Relaxed structures from a DFT study of a C dangling bond (backed by three Si) near the interface of nitrided SiO2 on the polar faces of 4H-SiC

They can include metastable forms and reference structures, such as a clean host or a free molecule. Learned potentials proposed many of the starting structures, and made any amorphous part.

A reaction's end (C83H4N13O62Si122, net moment 1 μB), relaxed in HSE06:
284
Lattice="11.0972 0 0 -0.4268 11.089 0 -0.4669 -0.38 26.8402" pbc="T T T"
C 7.981 0.697 0.565
C 2.027 2.061 0.724
C 3.291 7.306 0.72
C 0.201 7.94 0.701
C 10.118 2.924 0.833
C 6.321 6.519 0.773
N 8.363 8.784 0.917
N 5.397 9.565 0.901
N 10.536 10.967 0.924
N 4.998 1.376 0.953
N 7.085 3.607 0.999
N 4.181 4.285 0.997
N 9.228 5.824 1.045
N 2.441 10.247 0.967
C 1.175 5.061 1.067
Si 9.719 1.125 1.338
Si 5.021 7.858 1.329
Si 10.037 9.284 1.316
Si 7.095 10.006 1.283
Si 1.57 0.322 1.379
Si 6.673 1.9 1.374
Si 3.751 2.589 1.388
Si 2.937 5.521 1.44
Si 8.03 7.077 1.432
Si 1.982 8.55 1.361
Si 4.13 10.757 1.391
Si 0.749 3.312 1.454
Si 8.764 4.133 1.46
Si 5.831 4.778 1.46
Si -0.193 6.26 1.506
C 9.673 1.129 3.238
C 4.986 7.776 3.232
C 10.116 9.237 3.229
C 7.119 10.029 3.208
C 1.569 0.378 3.268
C 6.701 1.855 3.263
C 3.703 2.592 3.28
C 0.735 3.323 3.326
C 8.821 4.086 3.323
C 5.846 4.829 3.323
C 2.875 5.568 3.317
C 7.964 7.059 3.304
C 1.982 8.497 3.253
C 4.132 10.733 3.274
C -0.14 6.295 3.357
Si 6.267 0.14 3.898
Si 3.277 0.87 3.91
Si 0.289 1.597 3.909
Si 8.398 2.35 3.909
Si 5.418 3.089 3.916
Si 2.444 3.83 3.93
Si 10.537 4.56 3.943
Si 7.547 5.329 3.941
Si 4.576 6.064 3.928
Si 1.578 6.788 3.929
Si 9.672 7.543 3.932
Si 6.689 8.3 3.886
Si 3.699 9.007 3.887
Si 0.712 9.738 3.891
Si 8.828 10.484 3.865
C 6.266 0.138 5.796
C 3.28 0.874 5.801
C 0.29 1.604 5.796
C 8.403 2.35 5.799
C 5.423 3.094 5.802
C 2.439 3.835 5.811
C 10.539 4.568 5.819
C 7.548 5.325 5.819
C 4.572 6.064 5.811
C 1.578 6.791 5.815
C 9.675 7.54 5.813
C 6.685 8.284 5.789
C 3.701 9.005 5.79
C 0.717 9.736 5.786
C 8.826 10.479 5.769
Si 1.572 0.369 6.41
Si 9.68 1.109 6.405
Si 6.698 1.86 6.427
Si 3.719 2.601 6.421
Si 0.727 3.334 6.419
Si 8.824 4.084 6.418
Si 5.843 4.824 6.433
Si 2.867 5.564 6.426
Si -0.138 6.305 6.421
Si 7.968 7.051 6.433
Si 4.985 7.785 6.43
Si 1.998 8.514 6.434
Si 10.108 9.26 6.424
Si 7.119 10 6.418
Si 4.132 10.73 6.423
C 1.576 0.366 8.287
C 9.681 1.105 8.282
C 6.698 1.864 8.314
C 3.725 2.605 8.297
C 0.728 3.338 8.298
C 8.818 4.091 8.287
C 5.839 4.823 8.319
C 2.87 5.564 8.302
C -0.142 6.311 8.295
C 7.972 7.046 8.322
C 4.984 7.779 8.319
C 1.997 8.513 8.329
C 10.111 9.263 8.315
C 7.118 9.997 8.31
C 4.131 10.729 8.318
Si -0.124 -0.103 8.941
Si 7.978 0.631 8.94
Si 4.989 1.368 8.944
Si 2.028 2.08 8.891
Si 10.084 2.84 8.87
Si 7.123 3.595 8.942
Si 1.156 5.098 8.895
Si 9.259 5.807 8.939
Si 8.404 8.775 8.945
Si 4.136 4.329 8.954
Si 6.263 6.548 8.951
Si 3.279 7.281 8.962
Si 0.283 8.024 8.957
Si 5.412 9.497 8.952
Si 2.422 10.237 8.96
C 2.039 2.07 10.75
C 10.077 2.839 10.717
C -0.116 -0.093 10.842
C 7.98 0.637 10.834
C 4.985 1.37 10.836
C 7.131 3.601 10.834
C 1.158 5.112 10.753
C 9.264 5.804 10.838
C 6.267 6.547 10.843
C 8.406 8.783 10.835
C 5.406 9.487 10.849
C 4.14 4.332 10.86
C 3.272 7.273 10.866
C 0.271 8.021 10.862
C 2.415 10.232 10.867
Si 0.725 3.338 11.144
Si 9.702 1.147 11.437
Si 6.692 1.877 11.442
Si 8.859 4.067 11.44
Si 7.983 7.051 11.437
Si 1.583 0.399 11.504
Si 3.697 2.604 11.464
Si 5.858 4.825 11.482
Si 2.837 5.543 11.493
Si -0.128 6.279 11.491
Si 4.978 7.754 11.495
Si 1.977 8.498 11.486
Si 10.11 9.284 11.475
Si 7.111 10.003 11.454
Si 4.132 10.73 11.462
C 0.727 3.333 12.867
C 9.72 1.175 13.333
C 6.677 1.889 13.309
C 7.992 7.064 13.299
C 7.102 10.014 13.338
C 4.129 10.717 13.349
C 3.681 2.618 13.371
C 8.897 4.054 13.357
C 5.9 4.836 13.395
C 2.818 5.505 13.429
C -0.135 6.256 13.442
C 4.962 7.724 13.415
C 1.96 8.489 13.368
C 10.105 9.318 13.381
C 1.585 0.422 13.488
Si 6.248 0.166 13.942
Si 0.352 1.845 13.89
Si 8.4 2.361 13.923
Si 2.203 3.74 13.883
Si -0.379 4.386 13.896
Si 7.66 5.337 13.922
Si 3.677 8.987 13.923
Si 8.796 10.558 13.939
Si 3.328 0.894 14.002
Si 5.415 3.132 13.99
Si 9.671 7.589 13.953
Si 6.693 8.268 13.967
Si 4.545 5.964 14.057
Si 1.561 6.739 14.079
Si 0.711 9.749 14.061
C 0.727 3.303 15.18
H 6.707 8.265 15.447
O 7.958 5.464 15.533
O 3.481 8.95 15.543
O 3.635 0.975 15.624
O 8.383 2.192 15.561
O 8.543 10.741 15.572
N 6.293 0.417 15.683
O 4.544 5.675 15.696
N 9.501 7.789 15.664
N 5.369 3.108 15.751
N 0.731 9.437 15.803
N 1.631 6.809 15.855
Si 7.915 0.756 16.183
Si 5.05 1.47 16.287
H 0.711 3.274 16.267
Si 2.125 8.452 16.279
Si 8.989 6.332 16.426
Si 5.016 4.499 16.735
O 10.361 5.457 16.686
Si -0.62 8.788 16.686
Si 0.609 6.272 17.166
O 6.133 5.182 17.702
O 8.227 6.777 17.749
O 0.027 7.696 17.71
O 7.915 0.857 17.76
O 2.58 8.465 17.805
O 9.79 9.714 17.818
O 4.899 1.515 17.901
O 3.94 3.936 17.851
Si 6.886 6.345 18.525
O 1.159 5.678 18.592
O 5.97 7.668 18.709
O 0.287 0.674 18.829
Si 4.01 2.588 18.76
O 2.521 2.011 18.975
Si 10.026 10.486 19.212
Si 7.633 0.37 19.262
Si 2.469 8.882 19.343
O 6.038 10.332 19.317
O 2.083 10.45 19.383
Si 1.724 0.764 19.575
Si 5.538 8.837 19.744
O 9.008 -0.263 19.773
O 7.453 5.791 19.925
Si 0.675 6.41 19.999
O 3.946 8.783 19.972
O 7.444 1.722 20.119
O 10.138 6.228 20.095
O 1.421 7.869 20.06
O 4.65 2.769 20.224
O -0.365 9.836 20.556
Si 8.823 5.503 20.736
O 8.968 3.875 20.832
O 1.41 0.892 21.171
O 6.207 8.458 21.156
Si 7.965 2.691 21.316
O 1.182 5.716 21.367
Si 5.196 2.574 21.728
Si 0.22 10.693 21.826
O 6.598 3.37 21.872
O 5.525 1.035 22.141
O 8.592 6.089 22.214
O 7.643 10.384 22.17
O 8.679 1.814 22.478
Si 6.632 9.184 22.516
O 10.546 0.038 22.793
O 4.099 3.046 22.788
O 1.286 9.932 22.779
Si 8.988 0.313 23.006
Si 1.323 5.747 22.967
O 1.937 4.311 23.322
O 5.365 9.804 23.295
O 7.358 8.114 23.434
Si 5.322 0.234 23.533
Si 7.768 6.568 23.497
O 2.331 6.897 23.481
O 6.446 5.658 23.709
O 3.753 0.238 23.828
O -0.053 6.009 23.764
Si 3.225 3.635 23.991
Si 2.068 10.381 24.13
O 8.623 0.013 24.572
O 4.613 7.305 24.616
O 6.149 0.873 24.791
O 4.189 4.686 24.759
Si 5.304 5.852 24.823
O 8.697 6.517 24.797
Si 3.029 7.545 24.773
O 2.618 9.081 24.885
O 2.643 2.537 25.031
O 1.546 0.141 25.118
Si 10.172 6.012 25.125
O -0.047 2.158 25.235
O 8.284 2.357 25.373
Si 7.608 0.861 25.525
H 1.253 4.474 25.587
O 9.983 4.458 25.561
Si 1.44 1.657 25.679
H 1.651 5.079 25.745
Si 9.742 2.895 25.863
O 2.607 6.794 26.149
O 6.081 5.887 26.231
O -0.266 7.12 26.151

A reaction's end (C83H4N13O62Si122, net moment 1 μB), relaxed in HSE06:
284
Lattice="11.0972 0 0 -0.4268 11.089 0 -0.4669 -0.38 26.8402" pbc="T T T"
C 7.984 0.696 0.567
C 2.027 2.061 0.731
C 3.29 7.297 0.725
C 0.204 7.936 0.697
C 10.124 2.932 0.829
C 6.329 6.516 0.772
C 1.198 5.056 0.932
N 8.369 8.783 0.917
N 5.401 9.563 0.901
N 10.54 10.966 0.924
N 5.002 1.375 0.955
N 7.09 3.606 1.001
N 4.187 4.285 1.004
N 9.241 5.821 1.042
N 2.446 10.246 0.969
Si 9.725 1.128 1.335
Si 5.024 7.854 1.324
Si 10.043 9.282 1.316
Si 7.1 10.004 1.283
Si 1.574 0.323 1.381
Si 6.678 1.9 1.376
Si 3.755 2.588 1.39
Si 8.039 7.074 1.429
Si 1.987 8.548 1.36
Si 4.135 10.756 1.392
Si 0.758 3.324 1.459
Si 8.77 4.133 1.461
Si 5.836 4.777 1.462
Si 2.94 5.517 1.459
Si -0.172 6.249 1.502
C 9.679 1.13 3.236
C 4.99 7.773 3.23
C 10.122 9.235 3.228
C 7.125 10.027 3.208
C 1.574 0.377 3.27
C 6.706 1.854 3.264
C 3.708 2.59 3.282
C 0.741 3.328 3.322
C 8.826 4.085 3.324
C 5.851 4.828 3.325
C 2.879 5.565 3.323
C -0.128 6.289 3.349
C 7.971 7.056 3.302
C 1.987 8.496 3.253
C 4.137 10.732 3.275
Si 6.272 0.139 3.898
Si 3.282 0.868 3.911
Si 0.295 1.6 3.907
Si 8.403 2.35 3.909
Si 5.423 3.088 3.917
Si 2.449 3.828 3.934
Si 10.542 4.558 3.944
Si 7.552 5.327 3.942
Si 4.58 6.062 3.93
Si 1.585 6.787 3.931
Si 9.682 7.538 3.927
Si 6.694 8.298 3.884
Si 3.704 9.005 3.886
Si 0.717 9.737 3.891
Si 8.834 10.484 3.864
C 6.271 0.137 5.796
C 3.285 0.872 5.802
C 0.295 1.605 5.795
C 8.407 2.349 5.799
C 5.428 3.092 5.803
C 2.443 3.833 5.814
C 10.544 4.567 5.819
C 7.552 5.324 5.819
C 4.576 6.063 5.812
C 1.583 6.79 5.816
C 9.681 7.537 5.81
C 6.69 8.282 5.787
C 3.705 9.003 5.79
C 0.722 9.735 5.787
C 8.831 10.478 5.768
Si 1.576 0.369 6.409
Si 9.684 1.108 6.405
Si 6.702 1.859 6.427
Si 3.723 2.599 6.422
Si 0.731 3.333 6.42
Si 8.828 4.083 6.418
Si 5.848 4.823 6.434
Si 2.872 5.563 6.428
Si -0.134 6.304 6.422
Si 7.973 7.05 6.431
Si 4.99 7.784 6.43
Si 2.002 8.513 6.434
Si 10.112 9.258 6.423
Si 7.124 9.998 6.418
Si 4.136 10.729 6.424
C 1.58 0.365 8.287
C 9.684 1.104 8.281
C 6.701 1.863 8.315
C 3.729 2.604 8.298
C 0.732 3.337 8.299
C 8.822 4.09 8.288
C 5.843 4.822 8.32
C 2.874 5.563 8.303
C -0.138 6.31 8.296
C 7.976 7.046 8.321
C 4.988 7.779 8.319
C 2.001 8.512 8.33
C 10.114 9.262 8.314
C 7.122 9.996 8.309
C 4.135 10.728 8.319
Si -0.121 -0.104 8.94
Si 7.981 0.63 8.94
Si 4.993 1.367 8.945
Si 2.031 2.079 8.892
Si 10.088 2.838 8.871
Si 7.126 3.594 8.942
Si 1.159 5.098 8.895
Si 9.263 5.806 8.939
Si 8.407 8.774 8.945
Si 4.14 4.328 8.955
Si 6.267 6.548 8.951
Si 3.283 7.28 8.963
Si 0.287 8.023 8.957
Si 5.415 9.496 8.952
Si 2.425 10.237 8.96
C 10.08 2.838 10.717
C -0.113 -0.094 10.842
C 7.983 0.636 10.834
C 4.988 1.369 10.837
C 2.041 2.07 10.751
C 7.134 3.6 10.834
C 1.161 5.111 10.754
C 9.267 5.803 10.838
C 6.27 6.547 10.844
C 8.409 8.782 10.836
C 5.408 9.486 10.85
C 4.142 4.331 10.861
C 3.275 7.272 10.866
C 0.274 8.02 10.863
C 2.418 10.232 10.868
Si 0.728 3.337 11.144
Si 9.704 1.147 11.438
Si 6.695 1.876 11.442
Si 8.861 4.066 11.44
Si 7.985 7.051 11.437
Si 1.585 0.398 11.505
Si 3.7 2.603 11.465
Si 5.861 4.824 11.482
Si 2.84 5.543 11.493
Si -0.125 6.279 11.492
Si 4.981 7.753 11.496
Si 1.98 8.498 11.487
Si 10.113 9.284 11.476
Si 7.114 10.002 11.455
Si 4.135 10.729 11.463
C 0.729 3.332 12.867
C 9.722 1.175 13.334
C 6.678 1.889 13.31
C 7.994 7.063 13.299
C 7.103 10.013 13.339
C 3.683 2.617 13.371
C 8.899 4.053 13.357
C 5.902 4.835 13.395
C 2.819 5.505 13.429
C -0.133 6.255 13.443
C 4.963 7.724 13.415
C 1.962 8.489 13.369
C 10.106 9.317 13.382
C 4.131 10.716 13.351
C 1.587 0.422 13.489
Si 6.249 0.166 13.943
Si 0.354 1.844 13.89
Si 8.402 2.361 13.923
Si 2.205 3.739 13.884
Si -0.377 4.385 13.896
Si 7.661 5.336 13.922
Si 3.678 8.987 13.924
Si 8.797 10.558 13.941
Si 3.329 0.893 14.003
Si 5.416 3.131 13.991
Si 9.673 7.588 13.954
Si 6.694 8.268 13.967
Si 4.547 5.963 14.057
Si 1.562 6.738 14.08
Si 0.712 9.748 14.062
C 0.729 3.302 15.18
H 6.709 8.264 15.447
O 7.958 5.463 15.533
O 3.481 8.948 15.545
O 3.635 0.975 15.625
O 8.384 2.194 15.561
O 8.543 10.743 15.574
N 6.294 0.418 15.685
O 4.544 5.675 15.696
N 9.501 7.788 15.665
N 5.369 3.108 15.751
N 0.731 9.437 15.805
N 1.63 6.808 15.857
Si 7.916 0.758 16.185
Si 5.05 1.471 16.288
H 0.713 3.274 16.268
Si 2.124 8.452 16.28
Si 8.989 6.331 16.426
Si 5.014 4.499 16.734
O 10.361 5.456 16.687
Si -0.621 8.787 16.688
Si 0.608 6.271 17.167
O 6.129 5.182 17.703
O 8.227 6.776 17.748
O 0.025 7.694 17.712
O 7.913 0.866 17.763
O 3.935 3.936 17.849
O 2.576 8.466 17.806
O 9.787 9.712 17.82
O 4.897 1.517 17.903
Si 6.883 6.349 18.522
O 1.154 5.676 18.595
O 5.968 7.673 18.7
O 0.284 0.672 18.829
Si 4.004 2.589 18.76
O 2.516 2.008 18.974
Si 10.021 10.486 19.213
Si 7.628 0.376 19.264
Si 2.465 8.88 19.345
O 6.033 10.337 19.313
O 2.08 10.448 19.39
Si 1.721 0.762 19.577
Si 5.535 8.84 19.737
O 9.004 -0.257 19.773
O 7.446 5.799 19.925
Si 0.672 6.407 20.002
O 3.945 8.781 19.97
O 7.433 1.724 20.127
O 10.135 6.225 20.103
O 1.419 7.866 20.064
O 4.639 2.775 20.225
O -0.371 9.836 20.559
Si 8.813 5.509 20.74
O 8.948 3.881 20.841
O 6.207 8.462 21.147
O 1.406 0.892 21.173
Si 7.946 2.697 21.325
O 1.183 5.71 21.37
Si 5.17 2.583 21.735
Si 0.212 10.695 21.829
O 6.577 3.372 21.882
O 5.493 1.046 22.154
O 8.576 6.101 22.215
O 7.622 10.404 22.165
O 8.666 1.825 22.487
Si 6.619 9.196 22.507
O 10.533 0.044 22.787
O 4.059 3.063 22.781
O 1.273 9.935 22.789
Si 8.977 0.322 23.006
Si 1.305 5.761 22.97
O 5.344 9.805 23.281
O 1.896 4.32 23.36
O 7.351 8.135 23.43
Si 5.306 0.232 23.541
Si 7.75 6.587 23.492
O 2.329 6.897 23.48
O 6.422 5.684 23.7
O -0.081 6.049 23.744
O 3.741 0.228 23.855
Si 3.206 3.648 24.003
Si 2.05 10.375 24.147
O 8.618 0.012 24.572
O 4.593 7.316 24.653
O 6.144 0.863 24.795
O 4.183 4.694 24.755
Si 5.293 5.863 24.829
O 8.672 6.538 24.797
Si 3.003 7.534 24.791
O 2.579 9.068 24.906
O 1.532 0.149 25.125
O 2.632 2.559 25.054
Si 10.147 6.027 25.109
O -0.054 2.163 25.237
O 8.274 2.353 25.375
H 1.508 4.94 25.438
Si 7.603 0.856 25.528
O 9.956 4.461 25.509
Si 1.43 1.665 25.689
Si 9.732 2.901 25.854
O -0.281 7.12 26.146
O 6.084 5.878 26.23
O 2.578 6.759 26.157
H 0.774 4.679 26.671
